Relaxed point defects in ScZr3N4 (Pm-3m)

Each is one defect in a periodic cell, named by the atoms that it adds and removes. Nearby atoms may have rearranged, and its site needn't be the most stable one. Unless it was free, the lattice is the bulk crystal's, which may come from another functional.

One interstitial H atom (HN16Sc4Zr12), relaxed in r2SCAN with the lattice free:
33
Lattice="-4.5749 -4.5751 -4.5751 -4.5751 -4.5749 4.5751 -4.5751 4.5751 -4.5749" pbc="T T T"
Zr -6.875 0.034 -6.858
Zr -9.173 -2.272 -6.843
N -6.887 -2.254 -6.846
Sc -4.611 -4.575 -4.559
Zr -6.89 -2.272 -4.559
N -9.106 -2.187 -4.627
N -6.888 0.021 -4.57
N -4.619 2.29 -4.57
N -6.908 -4.564 -4.548
Sc -9.2 -4.549 -4.533
N -4.588 -2.285 -4.539
Sc -4.598 0 -4.546
H -10.312 -3.436 -3.42
Zr -9.173 -6.859 -2.257
Zr -6.89 -4.575 -2.257
N -4.588 -4.555 -2.27
Zr -9.207 -2.298 -2.283
N -6.92 -2.286 -2.271
Zr -4.621 -2.267 -2.252
Zr -6.901 0 -2.268
Zr -2.331 0.023 -2.252
N -6.887 -6.861 -2.238
N -9.106 -4.643 -2.172
N -2.394 -2.204 -2.189
N -4.609 0.011 -2.25
N -6.986 -0.068 -0.052
Zr -6.875 -6.873 0.049
N -6.888 -4.585 0.036
Sc -4.598 -4.562 0.016
Zr -6.901 -2.283 0.016
N -4.609 -2.265 0.027
Zr -2.331 -2.267 0.038
N -4.619 -4.585 2.305

One interstitial He atom (HeN32Sc8Zr24), relaxed in r2SCAN with the lattice free:
65
Lattice="9.1499 0.0068 0.0069 0.0068 9.1499 -0.0069 0.0069 -0.0069 9.1498" pbc="T T T"
Zr 6.866 2.299 0.014
Zr 2.275 6.851 0.007
He 3.491 1.077 1.073
Zr 6.866 0.017 2.296
N 2.264 2.303 2.3
N 6.867 2.28 2.277
Zr 9.124 2.289 2.286
Zr 4.641 2.35 2.347
Zr 2.285 4.594 2.279
N 4.573 4.577 2.282
Zr 6.861 4.554 2.291
N 9.147 4.577 2.29
Zr 0.02 6.856 2.284
N 2.295 6.851 2.27
Zr 4.558 6.851 2.289
N 6.86 6.864 2.285
Zr 2.224 9.076 2.34
N 4.632 9.092 2.347
N 9.147 9.151 2.282
Zr 2.28 6.856 4.544
Zr 2.285 2.282 4.591
N 4.573 2.285 4.575
Zr 6.862 2.294 4.551
N 9.147 2.293 4.574
N 2.282 4.57 4.567
Sc 4.577 4.579 4.576
N 6.872 4.58 4.577
Sc 9.147 4.578 4.575
N 4.575 6.854 4.569
Zr 6.867 6.857 4.602
N 9.144 6.852 4.577
N 2.289 9.144 4.568
Sc 4.588 9.136 4.57
N 6.87 9.15 4.569
Sc 9.146 9.147 4.576
Zr 2.275 0.01 6.848
N 2.295 2.273 6.848
Zr 4.558 2.292 6.848
N 9.144 4.58 6.849
Zr 4.608 6.852 6.849
Zr 6.873 9.116 6.849
Zr 0.02 2.287 6.853
N 6.86 2.288 6.861
Zr 2.28 4.547 6.853
N 4.575 4.572 6.851
Zr 6.867 4.605 6.854
N 2.286 6.857 6.854
N 6.87 6.854 6.851
Zr 9.119 6.857 6.854
N 4.577 9.147 6.858
N 9.152 9.149 6.851
Zr 2.224 2.343 9.073
N 9.147 2.285 9.148
N 4.633 2.351 9.089
N 2.289 4.57 9.141
Sc 4.588 4.573 9.133
N 6.87 4.572 9.147
Sc 9.146 4.579 9.144
N 4.577 6.861 9.144
Zr 6.873 6.852 9.113
N 9.152 6.854 9.147
N 2.224 9.084 9.082
Sc 4.634 9.091 9.088
N 6.863 9.147 9.144
Sc 9.151 9.136 9.133

One interstitial Li atom (LiN32Sc8Zr24), relaxed in r2SCAN with the lattice free:
65
Lattice="9.1594 0.0024 0.0024 0.0024 9.1594 -0.0024 0.0024 -0.0024 9.1594" pbc="T T T"
N 2.291 0.007 0.004
N 4.576 2.292 0.004
Zr 6.86 2.277 0.015
N 6.876 4.581 0.002
N 0.004 6.867 0
Zr 2.308 6.883 0.013
Zr 9.023 2.158 2.155
Zr 2.428 4.719 2.153
N 4.576 0.007 2.289
Zr 6.86 0.018 2.274
N 2.254 2.329 2.326
Zr 4.606 2.291 2.288
N 6.832 2.295 2.292
N 0.028 4.555 2.307
N 4.621 4.583 2.278
Zr 6.87 4.554 2.286
Zr 0.032 6.872 2.284
N 2.29 6.911 2.29
Zr 4.568 6.883 2.272
N 6.886 6.859 2.287
N 0.003 9.122 2.275
Zr 2.295 9.136 2.285
Li 1.108 3.476 3.473
Zr 2.296 6.872 4.548
N 6.876 0.005 4.578
N 0.028 2.31 4.553
N 4.621 2.281 4.58
Zr 6.87 2.289 4.551
N 2.274 4.555 4.553
Sc 4.587 4.581 4.578
N 6.845 4.575 4.572
N 0.011 6.898 4.57
N 4.581 6.867 4.576
Zr 6.866 6.879 4.611
N 2.305 9.122 4.578
Sc 4.606 9.14 4.584
Sc 0.004 9.156 4.576
Zr 2.428 2.156 4.716
Sc 9.024 4.721 4.718
N 0.004 0.003 6.864
Zr 2.308 0.016 6.88
Zr 0.032 2.287 6.87
N 2.29 2.293 6.908
Zr 4.568 2.275 6.88
N 6.886 2.29 6.856
N 0.011 4.573 6.895
Zr 2.296 4.551 6.87
N 4.581 4.579 6.864
Zr 6.866 4.614 6.876
N 2.296 6.857 6.854
Zr 4.609 6.869 6.867
N 6.857 6.888 6.885
Zr 9.132 6.879 6.876
N 4.605 9.14 6.883
Zr 6.876 9.136 6.867
N 0.003 2.278 9.119
Zr 2.295 2.288 9.134
N 2.305 4.58 9.119
Sc 4.606 4.587 9.137
N 4.605 6.886 9.137
Zr 6.876 6.869 9.133
N 6.859 9.14 9.137
Sc 9.158 9.14 9.137
Sc 0.004 4.579 9.153
Sc 4.589 9.156 9.153

One interstitial O atom (N32OSc8Zr24), relaxed in r2SCAN with the lattice free:
65
Lattice="9.1738 0.0061 0.0061 0.0061 9.1738 -0.0061 0.0061 -0.0061 9.1738" pbc="T T T"
Sc 9.169 4.59 0.003
O 3.468 1.112 1.109
Zr 4.605 2.301 2.299
N 6.848 2.298 2.295
Zr 9.142 2.303 2.3
Zr 2.282 4.611 2.294
N 4.594 4.562 2.306
Zr 6.88 4.578 2.289
N 9.161 4.598 2.308
Zr 0.007 6.873 2.283
N 2.288 6.905 2.289
Zr 4.584 6.872 2.293
N 6.889 6.87 2.296
Zr 2.284 9.148 2.292
N 0.023 9.159 2.3
Zr 6.888 9.175 2.293
N 2.125 2.454 2.451
N 4.765 8.994 2.499
Sc 9.169 0.005 4.587
Zr 2.282 2.297 4.608
N 4.594 2.309 4.559
Zr 6.88 2.292 4.575
N 9.161 2.311 4.596
N 2.274 4.592 4.589
Sc 4.58 4.584 4.581
N 6.881 4.58 4.577
Sc 9.171 4.588 4.585
Zr 2.293 6.873 4.569
N 4.597 6.854 4.591
Zr 6.893 6.866 4.613
N 9.18 6.878 4.577
N 2.277 9.159 4.553
Sc 4.603 9.157 4.595
N 6.905 9.162 4.591
Zr 0.007 2.286 6.87
N 2.288 2.292 6.902
Zr 4.584 2.296 6.869
N 6.889 2.299 6.867
Zr 2.293 4.572 6.87
N 4.597 4.594 6.851
Zr 6.893 4.616 6.863
N 9.18 4.58 6.875
N 2.287 6.864 6.861
Zr 4.618 6.874 6.871
N 6.881 6.878 6.875
Zr 9.143 6.866 6.863
Zr 6.885 9.141 6.871
Zr 2.289 9.169 6.863
N 4.598 9.161 6.876
N 9.165 9.162 6.851
N 4.765 2.502 8.991
N 2.084 8.988 8.985
Zr 2.284 2.295 9.145
Zr 6.885 6.874 9.138
Sc 4.619 9.14 9.137
N 0.023 2.303 9.156
Zr 6.887 2.296 9.172
N 2.277 4.556 9.156
Sc 4.603 4.598 9.154
N 6.905 4.594 9.16
Zr 2.289 6.866 9.166
N 4.598 6.879 9.158
N 9.165 6.854 9.16
N 6.88 9.161 9.158
Sc 9.161 9.157 9.154

One interstitial F atom (FN32Sc8Zr24), relaxed in r2SCAN with the lattice free:
65
Lattice="9.1744 0.0075 0.0075 0.0075 9.1744 -0.0075 0.0075 -0.0075 9.1744" pbc="T T T"
Zr 6.879 2.307 0.013
Zr 2.28 6.876 0.005
F 3.49 1.09 1.087
Zr 6.879 0.016 2.304
Zr 4.646 2.343 2.34
N 6.866 2.299 2.296
Zr 9.142 2.304 2.302
Zr 2.283 4.612 2.294
N 4.597 4.568 2.31
Zr 6.883 4.57 2.293
N 9.166 4.596 2.308
Zr 0.017 6.871 2.285
N 2.288 6.889 2.289
Zr 4.572 6.876 2.297
N 6.887 6.875 2.296
Zr 2.245 9.109 2.332
N 0.02 9.158 2.303
N 2.165 2.416 2.413
N 4.746 9.016 2.481
Sc 9.164 0.004 4.595
Zr 2.283 2.297 4.609
N 4.597 2.313 4.565
Zr 6.883 2.295 4.568
N 9.166 2.311 4.593
N 2.276 4.588 4.586
Sc 4.584 4.591 4.588
N 6.89 4.587 4.584
Sc 9.171 4.591 4.588
Zr 2.292 6.871 4.56
N 4.596 6.857 4.59
Zr 6.894 6.868 4.615
N 9.175 6.872 4.584
N 2.274 9.158 4.557
Sc 4.607 9.155 4.594
N 6.905 9.166 4.59
Zr 2.28 0.008 6.873
Zr 0.017 2.288 6.868
N 2.288 2.292 6.886
Zr 4.572 2.3 6.873
N 6.887 2.299 6.872
Zr 2.292 4.563 6.868
N 4.596 4.593 6.854
Zr 6.894 4.618 6.865
N 9.175 4.587 6.869
N 2.289 6.867 6.865
Zr 4.623 6.87 6.867
N 6.888 6.874 6.871
Zr 9.144 6.868 6.865
Zr 6.892 9.139 6.867
N 4.602 9.16 6.877
N 9.169 9.166 6.854
N 4.746 2.484 9.013
N 2.104 9.008 9.005
Zr 2.245 2.335 9.106
Zr 6.892 6.87 9.136
Sc 4.667 9.095 9.092
N 0.02 2.306 9.155
N 2.274 4.56 9.155
Sc 4.607 4.597 9.152
N 6.905 4.593 9.163
Sc 9.171 4.591 9.175
N 4.602 6.88 9.158
N 9.169 6.857 9.163
N 6.882 9.16 9.158
Sc 9.165 9.155 9.152

One interstitial C atom (CN32Sc8Zr24), relaxed in r2SCAN with the lattice free:
65
Lattice="9.1227 0 0 0 9.2743 0 0 0 9.1227" pbc="T T T"
Zr 2.301 4.646 2.247
Zr 6.827 4.646 2.247
N 0.002 4.669 2.218
Zr 0.002 6.947 2.193
N 0.002 9.207 2.207
Zr 2.302 9.238 2.246
Zr 6.826 9.238 2.246
Zr 0.002 2.299 2.337
N 2.274 2.307 2.274
Zr 4.564 2.304 2.264
N 6.854 2.307 2.274
N 4.564 4.624 2.253
N 2.282 6.943 2.266
Zr 4.564 6.94 2.281
N 6.846 6.943 2.266
N 4.564 9.259 2.254
Sc 4.564 0.004 4.545
C 0.002 1.687 4.545
Zr 2.21 2.299 4.545
N 4.564 2.291 4.545
Zr 6.917 2.299 4.545
N 0.002 2.987 4.545
Sc 4.564 4.606 4.545
N 2.329 4.669 4.545
N 6.798 4.669 4.545
Sc 0.002 4.88 4.545
N 0.002 6.949 4.545
Zr 2.355 6.947 4.545
N 4.564 6.939 4.545
Zr 6.773 6.947 4.545
Sc 0.002 9.037 4.545
N 2.341 9.207 4.545
N 6.786 9.207 4.545
Zr 0.002 2.299 6.753
N 2.274 2.307 6.817
Zr 4.564 2.304 6.827
N 6.854 2.307 6.817
Zr 2.301 4.646 6.844
N 4.564 4.624 6.837
Zr 6.827 4.646 6.844
N 2.282 6.943 6.824
Zr 4.564 6.94 6.81
N 6.846 6.943 6.824
Zr 2.302 9.238 6.845
Zr 6.826 9.238 6.845
N 4.564 9.259 6.836
N 0.002 4.669 6.872
Zr 0.002 6.947 6.897
N 0.002 9.207 6.884
Sc 0.002 0.004 9.107
Sc 4.564 0.008 9.107
N 0.002 2.291 9.107
Zr 2.284 2.304 9.107
N 4.564 2.306 9.107
Zr 6.843 2.304 9.107
Sc 0.002 4.606 9.107
N 2.294 4.624 9.107
Sc 4.564 4.598 9.107
N 6.833 4.624 9.107
N 0.002 6.939 9.107
Zr 2.267 6.94 9.107
N 4.564 6.938 9.107
Zr 6.861 6.94 9.107
N 2.294 9.259 9.107
N 6.834 9.259 9.107

One interstitial S atom (N32SSc8Zr24), relaxed in r2SCAN with the lattice free:
65
Lattice="9.1997 -0.0015 -0.0014 -0.0014 9.2322 0.0012 -0.0014 0.0012 9.2322" pbc="T T T"
Zr 2.313 4.565 2.059
N 2.335 2.248 2.245
N 4.657 4.567 2.224
N 0.005 9.216 2.249
Zr 6.908 9.206 2.229
Zr 0.05 2.276 2.273
Zr 4.607 2.284 2.281
N 6.928 2.283 2.28
N 0.008 4.578 2.261
Zr 6.925 4.587 2.262
Zr 0.004 6.904 2.257
N 2.318 6.903 2.292
Zr 4.625 6.87 2.288
N 6.913 6.902 2.265
Zr 2.323 9.209 2.262
N 4.619 9.192 2.273
S 2.5 4.449 4.446
N 9.04 7.119 4.371
Zr 2.313 2.062 4.563
N 4.657 2.227 4.564
N 0.008 2.263 4.576
Zr 6.925 2.264 4.584
Sc 4.835 4.597 4.594
N 6.971 4.578 4.575
Sc 9.149 4.594 4.591
N 4.617 6.929 4.581
Zr 6.924 6.913 4.562
Zr 2.298 6.989 4.608
N 2.329 9.151 4.593
Sc 4.651 9.19 4.584
N 6.905 9.214 4.574
Sc 9.176 9.208 4.566
N 1.116 5.758 5.755
Zr 0.004 2.26 6.901
N 2.318 2.295 6.9
Zr 4.625 2.291 6.867
N 6.913 2.268 6.899
N 4.617 4.584 6.926
Zr 6.924 4.565 6.91
Zr 0 6.925 6.923
Zr 4.652 6.893 6.89
N 6.942 6.903 6.9
N 0.018 9.193 6.915
Zr 2.337 9.216 6.918
N 4.633 9.214 6.912
Zr 6.912 9.216 6.928
Zr 2.298 4.611 6.986
N 9.04 4.374 7.116
N 2.524 7.083 7.08
N 2.329 4.596 9.148
Zr 6.908 2.232 9.203
N 0.005 2.252 9.213
Zr 2.323 2.265 9.206
N 4.619 2.276 9.189
Sc 4.651 4.587 9.187
N 6.905 4.577 9.211
Sc 9.176 4.568 9.205
N 0.018 6.918 9.19
Zr 2.337 6.921 9.213
N 4.633 6.915 9.211
Zr 6.912 6.931 9.213
Sc 0.009 9.208 9.205
N 2.334 9.209 9.206
Sc 4.634 9.208 9.205
N 6.918 9.197 9.194

One interstitial B atom (BN32Sc8Zr24), relaxed in r2SCAN with the lattice free:
65
Lattice="9.1883 -0.0268 -0.0268 -0.0269 9.1883 -0.0268 -0.0269 -0.0268 9.1883" pbc="T T T"
N 4.719 4.703 2.086
Zr 4.678 2.178 2.175
N 6.882 2.234 2.231
Zr 9.155 2.225 2.222
Zr 6.876 4.539 2.229
N 9.131 4.581 2.21
Zr 2.194 4.662 2.175
N 6.856 6.84 2.213
N 2.25 6.867 2.231
Zr 4.555 6.86 2.229
Zr 9.147 6.863 2.222
Zr 2.24 9.139 2.222
N 4.597 9.115 2.21
Zr 6.879 9.131 2.222
N 9.133 9.118 2.215
B 2.325 2.309 2.306
N 3.172 3.156 3.153
Sc 4.423 4.407 4.404
Zr 6.876 2.232 4.536
N 6.834 4.523 4.52
Sc 9.154 4.544 4.541
N 4.539 6.818 4.52
N 9.122 6.838 4.521
Zr 2.247 6.86 4.536
Sc 4.559 9.138 4.541
N 6.854 9.106 4.521
Sc 9.121 9.106 4.524
N 9.131 2.213 4.578
Zr 6.826 6.81 4.558
N 2.229 9.115 4.578
N 4.719 2.089 4.7
Zr 2.194 2.178 4.659
N 2.104 4.703 4.7
N 6.856 2.216 6.837
N 4.539 4.523 6.815
N 9.122 4.524 6.835
Zr 6.826 4.561 6.807
N 2.232 6.84 6.837
Zr 4.577 6.81 6.807
N 6.832 6.816 6.813
Zr 9.085 6.819 6.816
N 4.54 9.106 6.835
Zr 6.835 9.069 6.816
N 9.131 9.115 6.818
N 2.25 2.234 6.864
Zr 4.555 2.232 6.857
Zr 9.147 2.224 6.86
Zr 2.247 4.539 6.857
Zr 2.24 9.131 6.86
Zr 2.24 2.225 9.136
N 4.597 2.213 9.112
Zr 6.879 2.224 9.129
N 9.133 2.218 9.115
Sc 4.559 4.544 9.135
N 6.854 4.524 9.103
Sc 9.121 4.527 9.103
N 2.229 4.581 9.112
N 4.54 6.838 9.103
Zr 6.835 6.819 9.066
N 9.131 6.821 9.112
Zr 2.24 6.863 9.129
N 2.233 9.118 9.115
Sc 4.543 9.106 9.103
N 6.836 9.115 9.112
Sc 9.127 9.111 9.108

One interstitial P atom (N32PSc8Zr24), relaxed in r2SCAN with the lattice free:
65
Lattice="9.1905 -0.018 -0.018 -0.018 9.2261 -0.0206 -0.018 -0.0206 9.2261" pbc="T T T"
Zr 2.27 2.246 -0.009
Zr 2.243 4.534 2.146
Zr 2.27 -0.006 2.243
N 2.265 2.235 2.232
Zr 4.556 2.244 2.241
N 4.606 4.553 2.218
Zr 6.877 4.579 2.226
N 9.116 4.557 2.205
N 2.25 6.93 2.236
Zr 4.577 6.896 2.25
N 6.849 6.874 2.229
Zr 9.117 6.869 2.224
N 4.551 9.191 2.212
Zr 6.843 9.163 2.186
N 9.138 9.181 2.225
N 6.861 2.257 2.254
Zr 9.168 2.26 2.257
N 4.699 7.072 4.396
Zr 2.243 2.149 4.531
N 4.606 2.221 4.55
Sc 4.717 4.499 4.496
N 6.856 4.546 4.543
Sc 9.032 4.546 4.543
Zr 6.848 6.879 4.528
N 9.114 6.929 4.543
Zr 2.197 7.047 4.506
Sc 4.571 9.198 4.542
N 6.844 9.176 4.532
Sc 9.102 9.188 4.544
Zr 6.877 2.229 4.576
N 9.116 2.208 4.554
P 2.241 4.559 4.556
N 2.22 9.187 4.55
N 3.247 5.524 5.521
Zr 4.457 6.773 6.77
N 6.791 6.851 6.848
N 2.25 2.239 6.927
N 6.849 2.232 6.871
Zr 9.117 2.227 6.866
Zr 4.577 2.253 6.893
Zr 6.848 4.531 6.877
N 9.114 4.546 6.926
Zr 9.124 6.871 6.868
N 4.52 9.131 6.856
Zr 2.227 9.196 6.88
Zr 6.815 9.162 6.885
N 9.119 9.164 6.859
Zr 2.197 4.509 7.044
N 2.087 7.027 7.024
N 4.699 4.399 7.069
N 4.52 6.859 9.128
Sc 4.544 9.143 9.14
N 6.819 9.149 9.146
N 4.551 2.215 9.188
Zr 6.843 2.189 9.16
N 9.138 2.228 9.178
Sc 4.571 4.545 9.196
N 6.844 4.535 9.174
Sc 9.102 4.547 9.185
N 2.22 4.553 9.184
Zr 2.227 6.883 9.193
Zr 6.815 6.888 9.159
N 9.119 6.862 9.161
N 2.22 9.166 9.163
Sc 9.097 9.155 9.152

One interstitial Fe atom (FeN32Sc8Zr24), relaxed in r2SCAN with the lattice free:
65
Lattice="9.2168 -0.0564 -0.0002 -0.0564 9.2168 0.0002 0.0003 -0.0003 9.1256" pbc="T T T"
Zr 0.018 2.371 2.208
Zr 2.227 4.58 2.208
N 4.617 -0.019 2.286
Zr 6.912 -0.009 2.283
N 9.213 -0.023 2.293
N 2.361 2.237 2.312
Zr 4.615 2.289 2.292
N 6.924 2.309 2.271
N 4.564 4.602 2.293
Zr 6.864 4.616 2.298
N 9.096 4.663 2.343
N 2.233 6.891 2.271
Zr 4.551 6.903 2.283
N 6.836 6.922 2.288
Zr 9.142 6.894 2.298
Zr 2.252 9.2 2.292
Sc 0.003 0.049 4.551
N 2.313 0.002 4.551
Sc 4.604 -0.006 4.551
N 6.913 -0.001 4.551
N -0.006 2.325 4.551
Zr 2.275 2.323 4.551
N 4.596 2.285 4.551
Zr 6.921 2.287 4.551
N 2.273 4.604 4.551
Sc 4.549 4.595 4.551
N 6.852 4.606 4.551
Sc 9.181 4.578 4.551
Zr 2.255 6.894 4.551
N 4.542 6.902 4.551
Zr 6.831 6.927 4.551
N 9.153 6.907 4.551
N 4.617 -0.019 6.816
Zr 6.912 -0.01 6.818
N 9.213 -0.023 6.808
N 2.361 2.237 6.79
Zr 4.615 2.289 6.81
N 6.923 2.308 6.83
N 4.564 4.602 6.809
Zr 6.864 4.617 6.803
N 9.095 4.663 6.759
N 2.233 6.891 6.83
Zr 4.552 6.903 6.819
N 6.836 6.922 6.815
Zr 9.142 6.894 6.803
Zr 2.253 9.2 6.81
Zr 0.018 2.371 6.894
Zr 2.227 4.58 6.894
N 6.905 0.017 9.113
N 9.179 2.024 9.114
Zr 2.512 2.086 9.114
N 4.671 2.264 9.113
Zr 6.902 2.295 9.113
Fe 0.931 3.667 9.113
N 2.518 4.636 9.114
Sc 4.601 4.618 9.114
N 6.738 4.578 9.113
Sc 8.792 4.966 9.113
Zr 2.246 6.912 9.114
N 4.525 6.91 9.113
Zr 6.783 6.976 9.114
N -0.037 7.077 9.114
N 2.278 9.144 9.114
Sc 4.591 9.167 9.114
Sc 9.141 9.158 9.114
